Relaxed structures from a DFT study of interstitial Cr at the extrinsic stacking fault on (111) in Ge (Fd-3m)

They can include metastable forms, forms that only their symmetry keeps from distorting, and reference structures, such as a clean host or a free molecule. Many lattices were held, and may come from another functional. Learned potentials proposed many of the starting structures, and made any amorphous part.

A periodic cell with the fault and a point defect at one site (1 Cr and 168 Ge atoms, charge +1, net moment 5 μB), relaxed in r2SCAN:
169
Lattice="12.0491 -6.9566 0 0 13.9131 0 0 0 22.9983" pbc="T T T"
Ge 4.017 -0.026 0.009
Ge 8.113 -0.045 0.023
Ge 1.986 3.492 0.009
Ge 6.05 3.493 0.009
Ge 11.97 6.911 0.024
Ge 4.017 7.048 0.023
Ge 6.026 -3.479 2.452
Ge 10.04 -3.479 2.452
Ge 4.016 0.002 2.467
Ge 8.037 -0.002 2.477
Ge 2.01 3.478 2.466
Ge 6.023 3.478 2.467
Ge 10.042 3.478 2.452
Ge 0 6.958 2.452
Ge 4.016 6.962 2.477
Ge 8.033 6.958 2.452
Ge 12.044 6.954 2.478
Ge 2.007 10.434 2.452
Ge 8.034 -4.637 3.271
Ge 12.046 -4.635 3.275
Ge 6.025 -1.164 3.275
Ge 10.049 -1.163 3.278
Ge 4.017 2.319 3.278
Ge 8.037 2.322 3.275
Ge 2.005 5.8 3.275
Ge 6.029 5.8 3.275
Ge 10.033 5.793 3.278
Ge 0 9.276 3.271
Ge 4.017 9.285 3.278
Ge 2.009 12.75 3.275
Ge 8.032 -4.638 5.728
Ge 12.048 -4.638 5.732
Ge 6.025 -1.16 5.732
Ge 10.043 -1.161 5.733
Ge 4.016 2.319 5.734
Ge 8.033 2.319 5.732
Ge 2.007 5.798 5.732
Ge 6.024 5.798 5.732
Ge 10.038 5.795 5.734
Ge -0.001 9.275 5.728
Ge 4.016 9.278 5.734
Ge 2.007 12.753 5.732
Ge 10.04 -5.798 6.548
Ge 8.034 -2.32 6.548
Ge 2.007 1.159 6.549
Ge 6.026 1.159 6.549
Ge 10.042 1.159 6.548
Ge 4.017 4.639 6.549
Ge 2.008 8.118 6.549
Ge 6.025 8.118 6.549
Ge -0.001 11.593 6.549
Ge 4.017 -2.317 6.552
Ge 0.002 4.637 6.551
Ge 8.031 4.637 6.552
Ge 4.016 -2.319 9.029
Ge 8.033 -2.32 9.026
Ge 2.007 1.159 9.028
Ge 6.025 1.159 9.028
Ge 10.042 1.159 9.026
Ge 0 4.638 9.029
Ge 4.016 4.638 9.028
Ge 8.032 4.638 9.03
Ge 12.048 4.637 9.027
Ge 2.007 8.117 9.027
Ge 6.024 8.117 9.027
Ge 10.039 8.115 9.027
Ge 8.032 -4.638 9.846
Ge 12.047 -4.639 9.844
Ge 6.025 -1.161 9.843
Ge 10.04 -1.16 9.845
Ge 4.015 2.318 9.845
Ge 8.033 2.317 9.844
Ge 12.048 2.318 9.846
Ge 2.007 5.798 9.844
Ge 6.023 5.798 9.845
Ge 10.04 5.797 9.846
Ge 4.015 9.275 9.846
Ge 2.005 12.752 9.844
Ge 8.033 -4.637 12.298
Ge 12.046 -4.639 12.296
Ge 6.028 -1.161 12.295
Ge 10.041 -1.159 12.298
Ge 4.017 2.319 12.298
Ge 8.037 2.318 12.296
Ge 2.008 5.802 12.296
Ge 6.025 5.802 12.296
Ge 10.041 5.797 12.298
Ge 0 9.276 12.298
Ge 4.017 9.276 12.299
Ge 2.005 12.752 12.296
Ge 12.048 -6.957 13.117
Ge 6.024 -3.479 13.116
Ge 10.039 -3.478 13.116
Ge 4.016 -0.005 13.106
Ge 8.033 0 13.116
Ge 12.048 0 13.116
Ge 2.003 3.481 13.106
Ge 6.028 3.481 13.106
Ge 10.042 3.479 13.117
Ge 4.016 6.957 13.117
Ge 8.033 6.958 13.117
Ge 2.007 10.434 13.117
Ge 10.037 -3.477 15.595
Ge 4.016 -0.024 15.584
Ge 8.035 -0.001 15.595
Ge 12.047 0.002 15.595
Ge 1.987 3.491 15.584
Ge 6.046 3.491 15.584
Ge 10.043 3.479 15.595
Ge 4.016 6.96 15.596
Ge 8.034 6.959 15.596
Ge 12.046 6.955 15.595
Ge 2.007 10.432 15.596
Ge 6.025 10.433 15.595
Ge 4.017 2.32 16.323
Ge 8.033 -4.637 16.418
Ge 12.043 -4.64 16.417
Ge 6.03 -1.162 16.417
Ge 10.042 -1.16 16.417
Ge 8.039 2.317 16.417
Ge 2.008 5.804 16.417
Ge 6.025 5.805 16.417
Ge 10.04 5.797 16.418
Ge 0 9.276 16.418
Ge 4.016 9.278 16.418
Ge 2.003 12.751 16.417
Ge 4.016 2.319 18.764
Ge 8.032 -4.637 18.876
Ge 12.035 -4.627 18.874
Ge 6.023 -1.175 18.875
Ge 10.038 -1.157 18.875
Ge 8.046 2.329 18.875
Ge 1.993 5.804 18.875
Ge 6.04 5.804 18.875
Ge 10.043 5.8 18.875
Ge 0 9.276 18.876
Ge 4.016 9.273 18.875
Ge 2.01 12.737 18.875
Ge 8.037 -2.32 19.697
Ge 12.043 -2.314 19.699
Ge 1.983 1.146 19.682
Ge 6.05 1.146 19.683
Ge 10.045 1.158 19.698
Ge 8.039 4.642 19.699
Ge 12.046 4.636 19.697
Ge 4.017 4.667 19.682
Ge 2.008 8.121 19.698
Ge 6.025 8.121 19.698
Ge 10.037 8.115 19.697
Ge 4.017 11.588 19.699
Cr 4.014 2.317 21.345
Ge 8.038 -2.339 22.155
Ge 12.039 -2.312 22.154
Ge 1.911 1.104 22.203
Ge 6.121 1.105 22.202
Ge 10.062 1.166 22.155
Ge 8.044 4.645 22.154
Ge 12.044 4.617 22.155
Ge 4.017 4.748 22.202
Ge 1.993 8.131 22.155
Ge 6.04 8.131 22.155
Ge 10.02 8.123 22.155
Ge 4.016 11.582 22.154
Ge 6.027 -3.472 22.993
Ge 10.046 -3.482 22.992
Ge 10.038 3.475 22.993
Ge 0.007 6.956 22.993
Ge 8.028 6.957 22.993
Ge 2.007 10.441 22.993

A periodic cell with the fault and a point defect at one site (1 Cr and 168 Ge atoms, charge +1, net moment 5 μB), relaxed in r2SCAN:
169
Lattice="12.0491 -6.9566 0 0 13.9131 0 0 0 22.9983" pbc="T T T"
Ge 6.02 -3.475 2.427
Ge 10.039 -3.474 2.427
Ge 0 0 2.423
Ge 4.02 0 2.427
Ge 8.032 0.001 2.43
Ge 2.009 3.483 2.427
Ge 6.028 3.481 2.427
Ge 10.038 3.476 2.427
Ge -0.001 6.952 2.427
Ge 4.016 6.957 2.43
Ge 8.029 6.956 2.427
Ge 2.01 10.432 2.427
Ge 8.031 -4.636 3.235
Ge 2.008 -1.159 3.233
Ge 6.026 -1.159 3.248
Ge 10.04 -1.158 3.248
Ge 0 2.319 3.233
Ge 4.018 2.321 3.235
Ge 8.032 2.318 3.248
Ge 2.009 5.799 3.248
Ge 6.023 5.798 3.248
Ge 10.042 5.798 3.233
Ge 0 9.274 3.234
Ge 4.017 9.275 3.248
Ge 7.987 -4.611 5.692
Ge 2.027 -1.17 5.694
Ge 6.025 -1.157 5.705
Ge 10.042 -1.162 5.705
Ge 0.002 2.339 5.694
Ge 4.065 2.347 5.692
Ge 8.036 2.32 5.705
Ge 2.01 5.795 5.704
Ge 6.028 5.799 5.705
Ge 10.027 5.787 5.694
Ge 0.001 9.219 5.691
Ge 4.016 9.276 5.705
Ge 9.996 -5.769 6.5
Ge 4.028 -2.323 6.54
Ge 8.033 -2.305 6.539
Ge 2.059 1.187 6.5
Ge 6.039 1.155 6.539
Ge 10.031 1.151 6.539
Ge 0.002 4.648 6.54
Ge 8.027 4.634 6.54
Ge 4.02 4.653 6.539
Ge 2.021 8.108 6.539
Ge 6.014 8.111 6.539
Ge 0.003 11.538 6.499
Cr 0.004 -0.002 7.764
Ge 4.028 -2.324 9.016
Ge 8.033 -2.307 9.017
Ge 6.039 1.154 9.017
Ge 10.031 1.151 9.017
Ge 0.002 4.648 9.016
Ge 8.027 4.633 9.016
Ge 4.02 4.651 9.017
Ge 2.021 8.108 9.017
Ge 6.015 8.111 9.017
Ge 9.998 -5.771 9.054
Ge 2.057 1.186 9.054
Ge 0.003 11.54 9.054
Ge 7.989 -4.613 9.863
Ge 2.027 -1.17 9.861
Ge 6.025 -1.159 9.851
Ge 10.042 -1.162 9.851
Ge 0.002 2.337 9.861
Ge 4.063 2.345 9.863
Ge 8.036 2.32 9.851
Ge 2.009 5.795 9.851
Ge 6.028 5.798 9.851
Ge 10.027 5.787 9.86
Ge 0 9.221 9.863
Ge 4.016 9.276 9.851
Ge 8.032 -4.637 12.316
Ge 2.009 -1.159 12.317
Ge 6.027 -1.159 12.304
Ge 10.041 -1.158 12.303
Ge 0.001 2.318 12.318
Ge 4.019 2.32 12.316
Ge 8.033 2.318 12.303
Ge 2.009 5.798 12.303
Ge 6.024 5.798 12.303
Ge 10.043 5.798 12.317
Ge 0.001 9.273 12.315
Ge 4.018 9.274 12.303
Ge 6.021 -3.476 13.127
Ge 10.04 -3.475 13.127
Ge 0 0 13.131
Ge 4.02 -0.001 13.127
Ge 8.033 0 13.124
Ge 2.009 3.482 13.127
Ge 6.029 3.481 13.127
Ge 10.039 3.475 13.127
Ge 0 6.951 13.127
Ge 4.016 6.956 13.124
Ge 8.029 6.955 13.127
Ge 2.011 10.432 13.127
Ge 10.037 -3.478 15.606
Ge 4.015 0 15.606
Ge 8.03 0 15.603
Ge 12.046 -0.001 15.605
Ge 2.006 3.479 15.607
Ge 6.023 3.478 15.606
Ge 10.038 3.477 15.606
Ge 4.014 6.956 15.603
Ge 8.029 6.957 15.606
Ge 12.047 6.956 15.609
Ge 2.006 10.434 15.606
Ge 6.021 10.435 15.606
Ge 8.03 -4.637 16.424
Ge 12.047 -4.636 16.424
Ge 2.008 -1.16 16.424
Ge 6.024 -1.159 16.424
Ge 10.038 -1.159 16.424
Ge 4.015 2.319 16.424
Ge 8.031 2.318 16.424
Ge 12.048 2.318 16.424
Ge 2.007 5.798 16.424
Ge 6.022 5.798 16.424
Ge 10.038 5.797 16.424
Ge 4.015 9.275 16.424
Ge 12.045 -4.638 18.881
Ge 6.021 -1.16 18.881
Ge 10.037 -1.159 18.881
Ge 4.013 2.319 18.881
Ge 8.029 2.319 18.881
Ge 12.046 2.318 18.881
Ge 2.004 5.798 18.881
Ge 6.02 5.797 18.88
Ge 10.037 5.797 18.881
Ge 4.013 9.275 18.881
Ge 8.028 9.276 18.881
Ge 2.005 12.754 18.881
Ge 8.03 -2.318 19.695
Ge 12.046 -2.318 19.694
Ge 2.005 1.16 19.695
Ge 6.022 1.159 19.695
Ge 10.038 1.16 19.695
Ge 4.013 4.638 19.695
Ge 8.029 4.638 19.694
Ge 12.046 4.638 19.694
Ge 2.005 8.116 19.695
Ge 6.021 8.116 19.695
Ge 10.037 8.116 19.695
Ge 4.014 11.594 19.694
Ge 10.037 -5.796 22.152
Ge 4.014 -2.318 22.152
Ge 8.029 -2.318 22.153
Ge 12.046 -2.319 22.152
Ge 2.007 1.16 22.152
Ge 6.023 1.16 22.153
Ge 10.038 1.159 22.153
Ge 4.014 4.639 22.153
Ge 8.03 4.638 22.152
Ge 12.047 4.637 22.152
Ge 2.006 8.115 22.153
Ge 6.021 8.117 22.153
Ge 12.047 -6.956 22.964
Ge 6.022 -3.477 22.968
Ge 10.038 -3.477 22.967
Ge 4.015 0.001 22.967
Ge 8.031 0.001 22.97
Ge 12.047 0 22.968
Ge 2.006 3.48 22.967
Ge 6.023 3.479 22.968
Ge 10.038 3.478 22.967
Ge 4.014 6.957 22.97
Ge 8.03 6.957 22.967
Ge 2.007 10.435 22.967

A periodic cell with the fault and a point defect at one site (1 Cr and 168 Ge atoms, charge +1, net moment 5 μB), relaxed in r2SCAN:
169
Lattice="12.0491 -6.9566 0 0 13.9131 0 0 0 22.9983" pbc="T T T"
Ge 12.045 -6.95 2.427
Ge 6.027 -3.475 2.428
Ge 10.036 -3.469 2.427
Ge 4.016 0.007 2.422
Ge 8.036 0.006 2.427
Ge 2.006 3.489 2.427
Ge 6.026 3.489 2.427
Ge 10.045 3.488 2.427
Ge 0 6.964 2.43
Ge 4.016 6.958 2.427
Ge 8.032 6.964 2.43
Ge 2.005 10.439 2.427
Ge 8.034 -4.632 3.248
Ge 12.047 -4.629 3.234
Ge 2.009 -1.152 3.232
Ge 6.024 -1.152 3.232
Ge 10.043 -1.152 3.248
Ge 4.017 2.325 3.232
Ge 8.035 2.327 3.235
Ge 2.008 5.805 3.248
Ge 6.026 5.805 3.248
Ge 10.04 5.805 3.248
Ge 0 9.281 3.248
Ge 4.016 9.28 3.234
Ge 8.03 -4.631 5.705
Ge 12 -4.604 5.692
Ge 6.041 -1.165 5.693
Ge 10.039 -1.152 5.705
Ge 4.016 2.344 5.693
Ge 8.079 2.352 5.692
Ge 2.007 5.8 5.705
Ge 6.025 5.801 5.705
Ge 10.042 5.804 5.705
Ge 4.015 9.225 5.691
Ge 0.002 9.282 5.705
Ge 1.991 12.75 5.693
Ge 8.042 -2.317 6.541
Ge 12.047 -2.299 6.54
Ge 1.96 1.195 6.499
Ge 6.072 1.193 6.5
Ge 10.054 1.161 6.539
Ge 12.041 4.64 6.541
Ge 4.017 4.654 6.54
Ge 8.034 4.658 6.54
Ge 1.997 8.113 6.54
Ge 6.036 8.114 6.54
Ge 10.028 8.117 6.54
Ge 4.016 11.543 6.499
Cr 4.015 0 7.759
Ge 8.041 -2.318 9.017
Ge 12.048 -2.3 9.018
Ge 10.053 1.16 9.018
Ge 12.041 4.639 9.017
Ge 4.017 4.654 9.016
Ge 8.034 4.657 9.018
Ge 1.997 8.114 9.018
Ge 6.035 8.114 9.018
Ge 10.028 8.116 9.018
Ge 1.964 1.193 9.053
Ge 6.069 1.191 9.053
Ge 4.016 11.547 9.054
Ge 8.03 -4.631 9.852
Ge 12.003 -4.607 9.863
Ge 6.04 -1.164 9.861
Ge 10.039 -1.153 9.851
Ge 4.016 2.344 9.861
Ge 8.076 2.35 9.863
Ge 2.007 5.8 9.851
Ge 6.024 5.801 9.851
Ge 10.042 5.804 9.852
Ge 4.015 9.228 9.863
Ge 0.001 9.282 9.851
Ge 1.991 12.75 9.861
Ge 8.033 -4.631 12.304
Ge 12.047 -4.629 12.316
Ge 2.009 -1.151 12.317
Ge 6.024 -1.151 12.318
Ge 10.042 -1.152 12.304
Ge 4.017 2.326 12.317
Ge 8.035 2.328 12.315
Ge 2.008 5.806 12.304
Ge 6.026 5.806 12.304
Ge 10.04 5.805 12.304
Ge 0 9.282 12.304
Ge 4.016 9.281 12.316
Ge 12.045 -6.95 13.127
Ge 6.026 -3.473 13.127
Ge 10.036 -3.469 13.128
Ge 4.016 0.007 13.131
Ge 8.036 0.007 13.127
Ge 2.006 3.489 13.127
Ge 6.025 3.489 13.127
Ge 10.044 3.488 13.128
Ge -0.001 6.963 13.125
Ge 4.016 6.959 13.128
Ge 8.032 6.964 13.125
Ge 2.005 10.439 13.127
Ge 12.047 -6.948 15.607
Ge 6.024 -3.472 15.606
Ge 10.039 -3.47 15.607
Ge 4.015 0.008 15.61
Ge 8.033 0.008 15.607
Ge 2.007 3.486 15.606
Ge 6.025 3.486 15.606
Ge 10.041 3.487 15.606
Ge -0.001 6.964 15.604
Ge 4.015 6.963 15.606
Ge 8.032 6.964 15.605
Ge 2.007 10.442 15.607
Ge 8.033 -4.63 16.425
Ge 2.007 -1.152 16.424
Ge 6.025 -1.152 16.424
Ge 10.041 -1.151 16.425
Ge -0.001 2.328 16.424
Ge 4.016 2.328 16.425
Ge 8.034 2.327 16.424
Ge 2.007 5.805 16.425
Ge 6.025 5.806 16.424
Ge 10.04 5.806 16.425
Ge 0 9.283 16.424
Ge 4.016 9.282 16.424
Ge 8.031 -4.631 18.881
Ge 12.047 -4.63 18.881
Ge 2.007 -1.152 18.881
Ge 6.024 -1.152 18.881
Ge 10.04 -1.152 18.881
Ge 4.015 2.326 18.881
Ge 8.032 2.327 18.881
Ge 2.007 5.804 18.881
Ge 6.024 5.804 18.881
Ge 10.04 5.805 18.881
Ge -0.001 9.282 18.881
Ge 4.015 9.282 18.881
Ge 10.04 -5.789 19.696
Ge 4.016 -2.312 19.695
Ge 8.032 -2.311 19.695
Ge 2.007 1.167 19.695
Ge 6.025 1.167 19.694
Ge 10.041 1.167 19.696
Ge -0.001 4.645 19.695
Ge 4.016 4.645 19.695
Ge 8.032 4.646 19.696
Ge 2.008 8.123 19.695
Ge 6.024 8.123 19.695
Ge -0.001 11.602 19.695
Ge 10.039 -5.789 22.153
Ge 4.016 -2.313 22.152
Ge 8.032 -2.311 22.152
Ge 12.048 -2.311 22.153
Ge 2.006 1.167 22.152
Ge 6.025 1.167 22.152
Ge 10.041 1.167 22.153
Ge 4.015 4.644 22.152
Ge 8.033 4.646 22.153
Ge 2.007 8.122 22.153
Ge 6.024 8.122 22.153
Ge 0 11.601 22.152
Ge 12.048 -6.949 22.967
Ge 6.025 -3.472 22.968
Ge 10.04 -3.47 22.967
Ge 4.016 0.007 22.963
Ge 8.034 0.008 22.967
Ge 2.007 3.486 22.967
Ge 6.025 3.487 22.967
Ge 10.042 3.486 22.968
Ge 0 6.964 22.97
Ge 4.016 6.963 22.967
Ge 8.033 6.964 22.97
Ge 2.008 10.441 22.967

A periodic cell with the fault and a point defect at one site (1 Cr and 168 Ge atoms, charge +1, net moment 5 μB), relaxed in r2SCAN:
169
Lattice="12.0491 -6.9566 0 0 13.9131 0 0 0 22.9983" pbc="T T T"
Ge 12.047 -6.955 2.328
Ge 6.02 -3.476 2.434
Ge 10.023 -3.471 2.434
Ge 4.029 0.011 2.433
Ge 8.032 0.001 2.435
Ge 2.023 3.485 2.434
Ge 6.027 3.48 2.435
Ge 10.042 3.462 2.434
Ge -0.001 6.953 2.435
Ge 4.015 6.957 2.435
Ge 8.017 6.968 2.433
Ge 2.005 10.418 2.433
Ge 2.034 -1.174 3.24
Ge -0.001 2.35 3.241
Ge 10.014 5.783 3.241
Ge 8.025 -4.632 3.258
Ge 6.028 -1.16 3.257
Ge 10.04 -1.154 3.258
Ge 4.023 2.324 3.259
Ge 8.029 2.318 3.257
Ge 2.008 5.802 3.258
Ge 6.02 5.796 3.257
Ge -0.001 9.268 3.259
Ge 4.019 9.274 3.257
Cr 0.007 -0.003 4.912
Ge 6.045 -1.152 5.714
Ge 10.024 -1.146 5.715
Ge 4.026 2.325 5.713
Ge 8.028 2.297 5.714
Ge 12.047 2.304 5.713
Ge 2.025 5.811 5.715
Ge 6.004 5.803 5.714
Ge 4.019 9.254 5.714
Ge 8.017 9.283 5.713
Ge 12.046 -4.525 5.758
Ge 9.943 5.742 5.757
Ge 2.109 12.694 5.758
Ge 10.015 -5.782 6.567
Ge 4.098 -2.365 6.585
Ge 8.038 -2.319 6.556
Ge 2.031 1.172 6.567
Ge 6.021 1.156 6.555
Ge 10.038 1.164 6.556
Ge 4.012 4.637 6.556
Ge 7.956 4.593 6.584
Ge 0.001 4.729 6.585
Ge 2.01 8.121 6.556
Ge 6.026 8.111 6.555
Ge 0.001 11.566 6.567
Ge 10.039 -5.796 9.044
Ge 8.033 -2.319 9.034
Ge 2.007 1.16 9.045
Ge 6.023 1.158 9.034
Ge 10.04 1.161 9.034
Ge 4.014 4.637 9.034
Ge 12.048 4.638 9.044
Ge 2.008 8.118 9.034
Ge 6.025 8.114 9.034
Ge 4.021 -2.322 9.059
Ge 0 4.645 9.059
Ge 8.026 4.634 9.059
Ge 8.028 -4.636 9.856
Ge 12.047 -4.638 9.858
Ge 2.006 -1.159 9.858
Ge 6.029 -1.157 9.861
Ge 10.034 -1.155 9.861
Ge 4.017 2.32 9.856
Ge 8.03 2.311 9.861
Ge 2.013 5.802 9.861
Ge 6.016 5.799 9.861
Ge 10.039 5.797 9.858
Ge -0.001 9.272 9.856
Ge 4.016 9.268 9.861
Ge 8.032 -4.636 12.31
Ge 2.01 -1.159 12.312
Ge 6.027 -1.157 12.313
Ge 10.039 -1.157 12.313
Ge 0 2.322 12.312
Ge 4.017 2.32 12.309
Ge 8.033 2.317 12.313
Ge 2.011 5.8 12.314
Ge 6.022 5.799 12.313
Ge 10.039 5.797 12.312
Ge 0 9.275 12.31
Ge 4.017 9.274 12.313
Ge 6.023 -3.477 13.128
Ge 10.039 -3.477 13.128
Ge -0.001 0 13.126
Ge 4.017 0.001 13.128
Ge 8.032 0 13.135
Ge 2.009 3.479 13.128
Ge 6.024 3.479 13.128
Ge 10.04 3.477 13.128
Ge 0 6.956 13.128
Ge 4.016 6.957 13.135
Ge 8.031 6.958 13.128
Ge 2.008 10.434 13.128
Ge 6.023 -3.477 15.606
Ge 10.04 -3.478 15.607
Ge 0 0 15.606
Ge 4.017 0.001 15.606
Ge 8.033 0 15.612
Ge 2.009 3.479 15.606
Ge 6.026 3.479 15.607
Ge 10.041 3.478 15.606
Ge 0 6.956 15.607
Ge 4.016 6.957 15.612
Ge 8.032 6.957 15.606
Ge 2.008 10.435 15.607
Ge 8.032 -4.636 16.423
Ge 2.009 -1.159 16.423
Ge 6.025 -1.159 16.426
Ge 10.042 -1.159 16.427
Ge 0.001 2.32 16.423
Ge 4.018 2.32 16.423
Ge 8.034 2.32 16.427
Ge 2.009 5.797 16.427
Ge 6.026 5.798 16.427
Ge 10.041 5.797 16.423
Ge 0.001 9.275 16.423
Ge 4.017 9.277 16.426
Ge 8.028 -4.635 18.879
Ge 2.009 -1.16 18.881
Ge 6.024 -1.159 18.883
Ge 10.041 -1.16 18.883
Ge -0.001 2.321 18.881
Ge 4.021 2.321 18.879
Ge 8.033 2.319 18.884
Ge 2.008 5.797 18.883
Ge 6.025 5.798 18.883
Ge 10.039 5.797 18.881
Ge 0 9.271 18.879
Ge 4.015 9.276 18.883
Ge 10.037 -5.794 19.687
Ge 4.017 -2.318 19.698
Ge 8.032 -2.317 19.697
Ge 2.012 1.162 19.687
Ge 6.026 1.16 19.697
Ge 10.041 1.159 19.698
Ge 0 4.638 19.699
Ge 4.017 4.639 19.697
Ge 8.033 4.638 19.698
Ge 2.009 8.116 19.697
Ge 6.024 8.117 19.697
Ge 0 11.591 19.687
Ge 10.019 -5.784 22.145
Ge 2.028 1.172 22.144
Ge -0.001 11.571 22.144
Ge 4.016 -2.319 22.156
Ge 8.029 -2.316 22.155
Ge 6.027 1.162 22.155
Ge 10.04 1.157 22.155
Ge -0.001 4.64 22.156
Ge 4.019 4.64 22.155
Ge 8.031 4.638 22.156
Ge 2.008 8.113 22.155
Ge 6.02 8.118 22.155
Ge 0 0.001 22.883
Ge 6.024 -3.477 22.974
Ge 10.039 -3.471 22.973
Ge 4.022 -0.001 22.973
Ge 8.033 0.001 22.975
Ge 2.009 3.486 22.974
Ge 6.024 3.479 22.975
Ge 10.036 3.475 22.973
Ge 0 6.958 22.976
Ge 4.016 6.957 22.975
Ge 8.026 6.956 22.973
Ge 2.012 10.431 22.973

A periodic cell with the fault and a point defect at one site (1 Cr and 168 Ge atoms, charge +1, net moment 5 μB), relaxed in r2SCAN:
169
Lattice="12.0491 -6.9566 0 0 13.9131 0 0 0 22.9983" pbc="T T T"
Ge 6.031 -3.475 2.436
Ge 10.045 -3.474 2.436
Ge 0.005 0.004 2.438
Ge 4.023 0.004 2.436
Ge 8.038 0.004 2.43
Ge 2.015 3.483 2.436
Ge 6.029 3.482 2.436
Ge 10.047 3.481 2.436
Ge 0.006 6.961 2.436
Ge 4.022 6.96 2.429
Ge 8.037 6.961 2.436
Ge 2.014 10.437 2.436
Ge 2.016 -1.156 3.248
Ge 6.033 -1.155 3.247
Ge 10.045 -1.153 3.247
Ge 0.006 2.325 3.249
Ge 8.038 2.321 3.247
Ge 2.016 5.803 3.247
Ge 6.028 5.802 3.247
Ge 10.045 5.801 3.249
Ge 4.023 9.277 3.247
Ge 8.039 -4.633 3.251
Ge 4.023 2.323 3.251
Ge 0.006 9.279 3.252
Ge 8.035 -4.633 5.709
Ge 2.013 -1.156 5.707
Ge 6.036 -1.154 5.703
Ge 10.04 -1.151 5.704
Ge 0.004 2.323 5.707
Ge 4.023 2.324 5.709
Ge 8.036 2.315 5.703
Ge 2.018 5.805 5.703
Ge 6.022 5.803 5.703
Ge 10.045 5.8 5.707
Ge 0.005 9.276 5.709
Ge 4.022 9.271 5.703
Ge 10.046 -5.793 6.521
Ge 4.028 -2.319 6.507
Ge 8.04 -2.315 6.532
Ge 2.014 1.163 6.52
Ge 6.029 1.162 6.532
Ge 10.046 1.165 6.532
Ge 0.005 4.649 6.507
Ge 4.02 4.641 6.532
Ge 8.031 4.638 6.506
Ge 2.014 8.121 6.532
Ge 6.031 8.119 6.532
Ge 0.005 11.598 6.521
Ge 10.019 -5.779 8.998
Ge 4.1 -2.361 8.981
Ge 8.043 -2.316 9.011
Ge 2.038 1.178 8.997
Ge 6.026 1.158 9.011
Ge 10.043 1.167 9.011
Ge 4.015 4.641 9.01
Ge 7.955 4.594 8.98
Ge 0.005 4.734 8.981
Ge 2.015 8.124 9.011
Ge 6.032 8.115 9.01
Ge 0.004 11.567 8.998
Ge 2.111 -1.213 9.807
Ge 0.003 2.438 9.806
Ge 9.941 5.741 9.805
Ge 8.023 -4.627 9.852
Ge 6.049 -1.15 9.851
Ge 10.028 -1.142 9.851
Ge 4.033 2.329 9.852
Ge 8.032 2.299 9.851
Ge 2.029 5.815 9.851
Ge 6.006 5.807 9.851
Ge 0.003 9.263 9.852
Ge 4.024 9.257 9.85
Cr 12.046 -6.954 10.631
Ge 8.032 -4.631 12.302
Ge 2.039 -1.17 12.316
Ge 6.034 -1.158 12.303
Ge 10.046 -1.151 12.303
Ge 4.028 2.326 12.302
Ge 8.034 2.32 12.304
Ge 0.005 2.355 12.317
Ge 2.014 5.806 12.303
Ge 6.026 5.799 12.304
Ge 10.019 5.785 12.317
Ge 0.006 9.272 12.302
Ge 4.026 9.277 12.303
Ge 6.027 -3.473 13.129
Ge 10.03 -3.467 13.13
Ge 4.035 0.013 13.129
Ge 8.037 0.004 13.128
Ge 2.028 3.489 13.13
Ge 6.032 3.483 13.129
Ge 10.047 3.465 13.13
Ge 0.005 6.957 13.129
Ge 4.021 6.96 13.128
Ge 8.024 6.969 13.13
Ge 2.012 10.422 13.129
Ge 0.005 0.005 13.228
Ge 6.028 -3.475 15.608
Ge 10.039 -3.472 15.609
Ge 4.027 0.007 15.609
Ge 8.038 0.003 15.608
Ge 2.019 3.484 15.609
Ge 6.03 3.482 15.608
Ge 10.046 3.473 15.609
Ge 0.005 6.958 15.608
Ge 4.021 6.959 15.607
Ge 8.031 6.963 15.609
Ge 2.013 10.43 15.609
Ge 0.004 0.003 15.697
Ge 8.036 -4.633 16.432
Ge 2.034 -1.168 16.439
Ge 6.032 -1.157 16.43
Ge 10.046 -1.154 16.43
Ge 0.005 2.345 16.439
Ge 4.024 2.323 16.432
Ge 8.036 2.32 16.43
Ge 2.014 5.803 16.43
Ge 6.027 5.8 16.43
Ge 10.026 5.788 16.439
Ge 0.006 9.275 16.432
Ge 4.024 9.277 16.43
Ge 8.036 -4.634 18.889
Ge 2.016 -1.159 18.896
Ge 6.03 -1.157 18.887
Ge 10.046 -1.156 18.888
Ge 0.005 2.326 18.896
Ge 4.022 2.322 18.889
Ge 8.037 2.321 18.888
Ge 2.013 5.8 18.887
Ge 6.028 5.8 18.887
Ge 10.042 5.798 18.896
Ge 0.005 9.277 18.889
Ge 4.022 9.278 18.887
Ge 10.045 -5.793 19.704
Ge 4.026 -2.318 19.706
Ge 8.038 -2.315 19.702
Ge 2.015 1.163 19.704
Ge 6.03 1.162 19.703
Ge 10.046 1.163 19.703
Ge 0.005 4.645 19.707
Ge 4.021 4.641 19.702
Ge 8.034 4.638 19.707
Ge 2.014 8.119 19.702
Ge 6.03 8.118 19.702
Ge 0.005 11.595 19.703
Ge 10.046 -5.794 22.162
Ge 4.023 -2.316 22.163
Ge 8.038 -2.316 22.16
Ge 2.014 1.163 22.162
Ge 6.03 1.163 22.16
Ge 10.047 1.163 22.16
Ge 0.006 4.642 22.164
Ge 4.022 4.641 22.159
Ge 8.037 4.641 22.164
Ge 2.013 8.12 22.159
Ge 6.03 8.119 22.159
Ge 0.005 11.597 22.162
Ge 6.032 -3.475 22.977
Ge 10.047 -3.474 22.977
Ge 0.006 0.004 22.977
Ge 4.023 0.004 22.976
Ge 8.039 0.004 22.972
Ge 2.015 3.482 22.976
Ge 6.029 3.481 22.977
Ge 10.047 3.482 22.976
Ge 0.006 6.962 22.977
Ge 4.022 6.96 22.972
Ge 8.038 6.96 22.976
Ge 2.014 10.438 22.976
